Relaxed surfaces of CsLiZn12Al2 (Amm2)

Miller indices refer to the conventional cell with roughly a = 15.9 Å, b = 7.9 Å, c = 4.6 Å. A slab's termination, or an adsorbate's site, needn't be the most stable one. Unless it was free, the lattice is the bulk crystal's, which may come from another functional.

A (100) slab (2 Al, 1 Cs, 1 Li and 12 Zn atoms), relaxed in r2SCAN+rVV10 with the first 6 atoms held:
16
Lattice="4.5545 0 0 -2.2713 3.9478 0 0 0 28.9961" pbc="T T F"
Al 0.678 1.172 13.838
Zn 2.954 2.459 13.863
Zn 0.659 3.787 13.863
Zn 2.161 1.117 16.123
Zn -0.11 2.43 16.123
Li 2.164 3.741 16.123
Cs 2.188 3.783 8.253
Zn 2.172 1.118 11.405
Zn -0.114 2.44 11.405
Zn 2.163 3.739 11.626
Al 0.671 1.161 18.418
Zn 2.944 2.467 18.38
Zn 0.67 3.782 18.38
Zn 2.187 1.143 20.755
Zn -0.1 2.466 20.755
Zn 2.179 3.768 20.86
